Relaxed structures from a DFT study of the bcc Mo(001) / Si-terminated C11b MoSi2(001) junction

They can include metastable forms and reference structures, such as a clean host or a free molecule. Learned potentials proposed many of the starting structures, and made any amorphous part.

The stack (Mo20Si10), relaxed in r2SCAN under constraints:
30
Lattice="4.4919 0 0 0 4.4919 0 0 0 34" pbc="T T F"
Mo 2.246 0 6.5
Mo 0 2.246 6.5
Mo 0 0 8.067
Mo 2.246 2.246 8.067
Mo 2.246 0 9.634
Mo 0 2.246 9.634
Mo 0 0 11.208
Mo 2.246 2.246 11.208
Mo 2.246 0 12.773
Mo 0 2.246 12.773
Mo 0 0 14.302
Mo 2.246 2.246 14.302
Mo 2.246 0 15.944
Mo 0 2.246 15.943
Si 0 0 17.044
Si 2.246 2.246 17.044
Mo 1.123 1.123 18.882
Mo 3.369 3.369 18.882
Si 3.369 1.123 20.082
Si 1.123 3.369 20.082
Si 1.123 1.123 21.456
Si 3.369 3.369 21.456
Mo 3.369 1.123 22.776
Mo 1.123 3.369 22.776
Si 1.123 1.123 24.069
Si 3.369 3.369 24.069
Si 3.369 1.123 25.404
Si 1.123 3.369 25.404
Mo 1.123 1.123 26.697
Mo 3.369 3.369 26.697

The stack (Mo20Si10), relaxed in r2SCAN under constraints:
30
Lattice="4.4919 0 0 0 4.4919 0 0 0 34" pbc="T T F"
Mo 2.246 0 6.5
Mo 0 2.246 6.5
Mo 0 0 8.067
Mo 2.246 2.246 8.067
Mo 2.246 0 9.634
Mo 0 2.246 9.634
Mo 0 0 11.212
Mo 2.246 2.246 11.212
Mo 2.246 0 12.753
Mo 0 2.246 12.753
Mo 0 0 14.345
Mo 2.246 2.246 14.345
Mo 2.246 0 15.812
Mo 0 2.246 15.812
Si 0 0.001 17.249
Si 2.246 2.247 17.249
Mo 2.247 0.002 18.67
Mo 0.001 2.248 18.67
Si 0.001 0.002 19.947
Si 2.247 2.248 19.947
Si 2.247 0.002 21.288
Si 0.001 2.248 21.288
Mo 0.001 0.003 22.606
Mo 2.247 2.248 22.606
Si 2.247 0.002 23.904
Si 0.001 2.248 23.904
Si 0.001 0.002 25.24
Si 2.247 2.248 25.24
Mo 2.247 0.002 26.532
Mo 0.001 2.248 26.532

The stack (Mo20Si10, net moment 0.6 μB), relaxed in r2SCAN under constraints:
30
Lattice="4.4919 0 0 0 4.4919 0 0 0 34" pbc="T T F"
Mo 2.246 0 6.5
Mo 0 2.246 6.5
Mo 0 0 8.067
Mo 2.246 2.246 8.067
Mo 2.246 0 9.634
Mo 0 2.246 9.634
Mo 0 0 11.21
Mo 2.246 2.246 11.21
Mo 2.246 0 12.774
Mo 0 2.246 12.774
Mo 0 0 14.304
Mo 2.246 2.246 14.304
Mo 2.246 0 15.943
Mo 0 2.246 15.943
Si 0 0 17.046
Si 2.246 2.246 17.046
Mo 1.123 1.123 18.887
Mo 3.369 3.369 18.887
Si 3.369 1.123 20.08
Si 1.123 3.369 20.08
Si 1.123 1.123 21.457
Si 3.369 3.369 21.457
Mo 3.369 1.123 22.784
Mo 1.123 3.369 22.784
Si 1.123 1.123 24.069
Si 3.369 3.369 24.069
Si 3.369 1.123 25.404
Si 1.123 3.369 25.404
Mo 1.123 1.123 26.697
Mo 3.369 3.369 26.697

One of the parted halves (Mo14), relaxed in r2SCAN with the first 6 atoms held:
14
Lattice="4.4919 0 0 0 4.4919 0 0 0 34" pbc="T T F"
Mo 2.246 0 6.5
Mo 0 2.246 6.5
Mo 0 0 8.067
Mo 2.246 2.246 8.067
Mo 2.246 0 9.634
Mo 0 2.246 9.634
Mo 0 0 11.201
Mo 2.246 2.246 11.201
Mo 2.245 0.005 12.764
Mo 0 2.242 12.764
Mo 2.246 2.265 14.348
Mo 0 4.473 14.347
Mo 2.242 0.258 15.777
Mo 0.004 1.988 15.777

One of the parted halves (Mo6Si10), relaxed in r2SCAN with the first 6 atoms held:
16
Lattice="4.4919 0 0 0 4.4919 0 0 0 34" pbc="T T F"
Si 1.123 1.123 24.069
Si 3.369 3.369 24.069
Si 3.369 1.123 25.404
Si 1.123 3.369 25.404
Mo 1.123 1.123 26.697
Mo 3.369 3.369 26.697
Si 3.37 1.122 17.644
Si 1.123 3.368 17.643
Mo 1.124 1.122 18.863
Mo 3.369 3.368 18.863
Si 3.369 1.123 20.155
Si 1.123 3.369 20.154
Si 1.123 1.123 21.455
Si 3.369 3.369 21.455
Mo 3.369 1.123 22.761
Mo 1.123 3.369 22.761
